Relaxed structures: Si0.09375Ge0.90625/Si0.875Sn0.125 on Si(001)

Each layer is strained to the substrate's lattice, and an alloy is one quasirandom cell.

A superlattice of the two layers (Ge42Si49Sn5), relaxed in r2SCAN:
96
Lattice="7.682 0 0 0 7.682 0 0 0 34.3234" pbc="T T T"
Ge 7.664 3.833 0.642
Si 0.004 0.012 0.681
Ge 3.854 3.961 0.737
Ge 3.829 7.57 0.778
Ge 1.895 3.862 2.127
Si 1.872 7.667 2.112
Ge 5.808 0.006 2.162
Ge 5.783 3.839 2.172
Ge 1.919 1.893 3.536
Si 5.759 1.92 3.574
Ge 1.877 5.795 3.578
Ge 5.797 5.765 3.623
Ge 3.858 1.915 4.999
Ge 7.661 1.919 4.999
Ge 3.828 5.769 5.019
Ge 0.008 5.765 5.09
Ge 3.841 0.004 6.484
Ge 7.68 0.022 6.503
Ge 0.002 3.82 6.498
Ge 3.837 3.838 6.48
Ge 1.924 0.009 7.951
Ge 5.757 0.005 7.952
Ge 1.92 3.832 7.956
Ge 5.761 3.836 7.958
Ge 1.919 1.917 9.418
Ge 5.764 1.913 9.422
Ge 1.917 5.764 9.412
Ge 5.767 5.769 9.416
Ge 0.005 1.889 10.891
Ge 3.837 1.916 10.866
Ge 0.001 5.791 10.896
Ge 3.842 5.764 10.873
Si 0.025 0.003 12.34
Ge 3.817 0.007 12.336
Ge 3.846 3.831 12.32
Ge 7.679 3.835 12.325
Si 1.899 0.002 13.744
Ge 5.787 0.03 13.752
Ge 1.925 3.835 13.775
Ge 5.759 3.803 13.792
Ge 1.915 1.882 15.204
Si 5.771 1.902 15.215
Ge 1.931 5.795 15.185
Ge 5.752 5.771 15.186
Ge 3.873 1.897 16.649
Ge 7.675 5.767 16.618
Ge 7.654 1.903 16.667
Ge 3.85 5.774 16.672
Si 7.667 3.869 18.026
Si 3.856 0 18.099
Si 3.862 3.831 18.052
Si 7.674 7.641 18.062
Si 1.909 3.862 19.352
Si 5.781 3.854 19.438
Si 1.907 7.647 19.421
Si 5.784 7.654 19.461
Si 1.806 1.946 20.661
Si 5.883 1.918 20.773
Si 1.937 5.717 20.8
Si 5.753 5.748 20.866
Si 0.062 1.943 22.189
Sn 3.79 1.938 22.196
Si 0.034 5.729 22.176
Si 3.814 5.717 22.247
Si 0.146 7.662 23.488
Si 0.04 3.854 23.604
Si 3.685 7.569 23.644
Si 3.825 3.923 23.76
Sn 5.801 0.062 24.975
Si 5.816 3.798 24.987
Si 1.885 3.878 25.096
Si 1.866 7.633 25.086
Si 1.811 1.918 26.395
Si 5.893 2.05 26.493
Si 1.893 5.755 26.546
Sn 5.756 5.661 26.672
Si 0.039 1.954 27.937
Sn 3.824 1.95 27.943
Si 3.678 5.744 28.09
Si 0.14 5.752 28.061
Si 0.027 0.013 29.333
Si 0.056 3.848 29.384
Si 3.785 3.928 29.538
Si 3.81 7.605 29.476
Si 5.804 7.645 30.734
Si 5.809 3.887 30.764
Si 1.873 7.679 30.799
Si 1.867 3.855 30.869
Si 5.879 1.912 32.046
Si 1.796 1.906 32.135
Si 1.883 5.786 32.228
Si 5.796 5.781 32.193
Sn 3.861 1.911 33.557
Si 7.657 1.886 33.568
Si 3.849 5.781 33.553
Si 7.67 5.801 33.616
